Relaxed crystal structures

SrGdCrO4 (C2/m), relaxed in r2SCAN:
{"group": "C2/m", "cell": {"a": 12.04, "b": 5.378, "c": 5.523, "beta": 90.25}, "sites": [["Sr", "4i", 0.1425, 0, 0.5055], ["Gd", "4i", 0.3607, 0, 0.0247], ["Cr", "2a", 0, 0, 0], ["Cr", "2d", 0, 0.5, 0.5], ["O", "4i", 0.1728, 0, 0.9701], ["O", "4i", 0.3368, 0, 0.4339], ["O", "8j", 0.0138, 0.2605, 0.2375]]}

SrLaScO4 (C2/m), relaxed in r2SCAN:
{"group": "C2/m", "cell": {"a": 12.41, "b": 5.705, "c": 5.844, "beta": 90.23}, "sites": [["Sr", "4i", 0.1431, 0, 0.5109], ["La", "4i", 0.3568, 0, 0.0211], ["Sc", "2a", 0, 0, 0], ["Sc", "2d", 0, 0.5, 0.5], ["O", "4i", 0.1743, 0, 0.942], ["O", "4i", 0.332, 0, 0.4167], ["O", "8j", 0.0204, 0.2557, 0.2425]]}

BaSrSnO4 (C2/m), relaxed in r2SCAN:
{"group": "C2/m", "cell": {"a": 12.95, "b": 5.812, "c": 5.828, "beta": 90.27}, "sites": [["Ba", "4i", 0.1484, 0, 0.5029], ["Sr", "4i", 0.3564, 0, 0.0097], ["Sn", "2a", 0, 0, 0], ["Sn", "2d", 0, 0.5, 0.5], ["O", "4i", 0.1616, 0, 0.987], ["O", "4i", 0.3431, 0, 0.4731], ["O", "8j", 0.0064, 0.2559, 0.2429]]}

BaSrZrO4 (C2/m), relaxed in r2SCAN:
{"group": "C2/m", "cell": {"a": 13.038, "b": 5.868, "c": 5.935, "beta": 90.45}, "sites": [["Ba", "4i", 0.1499, 0, 0.5074], ["Sr", "4i", 0.3543, 0, 0.016], ["Zr", "2a", 0, 0, 0], ["Zr", "2d", 0, 0.5, 0.5], ["O", "4i", 0.1629, 0, 0.9679], ["O", "4i", 0.3415, 0, 0.4444], ["O", "8j", 0.0127, 0.2543, 0.2453]]}

RaSrZrO4 (C2/m), relaxed in r2SCAN:
{"group": "C2/m", "cell": {"a": 13.294, "b": 5.906, "c": 5.959, "beta": 90.83}, "sites": [["Ra", "4i", 0.1512, 0, 0.5053], ["Sr", "4i", 0.3566, 0, 0.0173], ["Zr", "2a", 0, 0, 0], ["Zr", "2d", 0, 0.5, 0.5], ["O", "4i", 0.1613, 0, 0.9799], ["O", "4i", 0.3452, 0, 0.4439], ["O", "8j", 0.0105, 0.2562, 0.2431]]}

BaSrZrO4 (Aem2), relaxed in r2SCAN:
{"group": "Aem2", "cell": {"a": 5.937, "b": 5.865, "c": 13.041}, "sites": [["Zr", "4c", 0.2491, 0.25, 0], ["Sr", "4c", 0.7304, 0.25, 0.1434], ["Ba", "4c", 0.7537, 0.25, 0.8483], ["O", "4c", 0.3071, 0.25, 0.1578], ["O", "4c", 0.2202, 0.25, 0.8365], ["O", "4a", 0, 0, 0.0168], ["O", "4b", 0.5, 0, 0.9908]]}

BaSrZrO4 (C2/m), relaxed in r2SCAN:
{"group": "C2/m", "cell": {"a": 13.814, "b": 4.154, "c": 8.3, "beta": 107.78}, "sites": [["Zr", "2a", 0, 0, 0], ["Zr", "2c", 0, 0, 0.5], ["Sr", "4i", 0.148, 0.5, 0.3289], ["Ba", "4i", 0.1489, 0.5, 0.8214], ["O", "4i", 0.1594, 0, 0.1012], ["O", "4i", 0.1619, 0, 0.5648], ["O", "4i", 0.991, 0, 0.2463], ["O", "2b", 0, 0.5, 0], ["O", "2d", 0, 0.5, 0.5]]}

RaSrHfO4 (C2/m), relaxed in r2SCAN:
{"group": "C2/m", "cell": {"a": 13.325, "b": 5.867, "c": 5.906, "beta": 90.82}, "sites": [["Ra", "4i", 0.1514, 0, 0.5041], ["Sr", "4i", 0.3567, 0, 0.0161], ["Hf", "2a", 0, 0, 0], ["Hf", "2d", 0, 0.5, 0.5], ["O", "4i", 0.16, 0, 0.9846], ["O", "4i", 0.3461, 0, 0.4504], ["O", "8j", 0.0088, 0.256, 0.2433]]}

RaSrSnO4 (C2/m), relaxed in r2SCAN:
{"group": "C2/m", "cell": {"a": 13.183, "b": 5.859, "c": 5.87, "beta": 90.48}, "sites": [["Ra", "4i", 0.1497, 0, 0.5021], ["Sr", "4i", 0.3592, 0, 0.0102], ["Sn", "2a", 0, 0, 0], ["Sn", "2d", 0, 0.5, 0.5], ["O", "4i", 0.16, 0, 0.9922], ["O", "4i", 0.347, 0, 0.4728], ["O", "8j", 0.0053, 0.2584, 0.2397]]}

SrLaInO4 (C2/m), relaxed in r2SCAN:
{"group": "C2/m", "cell": {"a": 12.424, "b": 5.807, "c": 5.987, "beta": 90.31}, "sites": [["Sr", "4i", 0.1443, 0, 0.5123], ["La", "4i", 0.3557, 0, 0.0205], ["In", "2a", 0, 0, 0], ["In", "2d", 0, 0.5, 0.5], ["O", "4i", 0.178, 0, 0.9276], ["O", "4i", 0.3293, 0, 0.4041], ["O", "8j", 0.0288, 0.2564, 0.2415]]}

SrAcInO4 (C2/m), relaxed in r2SCAN:
{"group": "C2/m", "cell": {"a": 12.748, "b": 5.838, "c": 6.003, "beta": 90.35}, "sites": [["Sr", "4i", 0.1427, 0, 0.5129], ["Ac", "4i", 0.3562, 0, 0.0201], ["In", "2a", 0, 0, 0], ["In", "2d", 0, 0.5, 0.5], ["O", "4i", 0.1729, 0, 0.9342], ["O", "4i", 0.3289, 0, 0.4227], ["O", "8j", 0.0228, 0.2545, 0.2442]]}

RaSrSnO4 (P4/nmm), relaxed in r2SCAN:
{"group": "P4/nmm", "origin": 2, "cell": {"a": 4.139, "c": 13.194}, "sites": [["Sn", "2c", 0.25, 0.25, 0.2358], ["Sr", "2c", 0.25, 0.25, 0.9004], ["Ra", "2c", 0.25, 0.25, 0.6089], ["O", "2c", 0.25, 0.25, 0.0815], ["O", "2c", 0.25, 0.25, 0.394], ["O", "4f", 0.75, 0.25, 0.2348]]}

RaSrSnO4 (Aem2), relaxed in r2SCAN:
{"group": "Aem2", "cell": {"a": 5.869, "b": 5.849, "c": 13.238}, "sites": [["Sn", "4c", 0.2493, 0.25, 0], ["Sr", "4c", 0.735, 0.25, 0.1383], ["Ra", "4c", 0.7507, 0.25, 0.8484], ["O", "4c", 0.28, 0.25, 0.1537], ["O", "4c", 0.2395, 0.25, 0.842], ["O", "4a", 0, 0, 0.0129], ["O", "4b", 0.5, 0, 0]]}
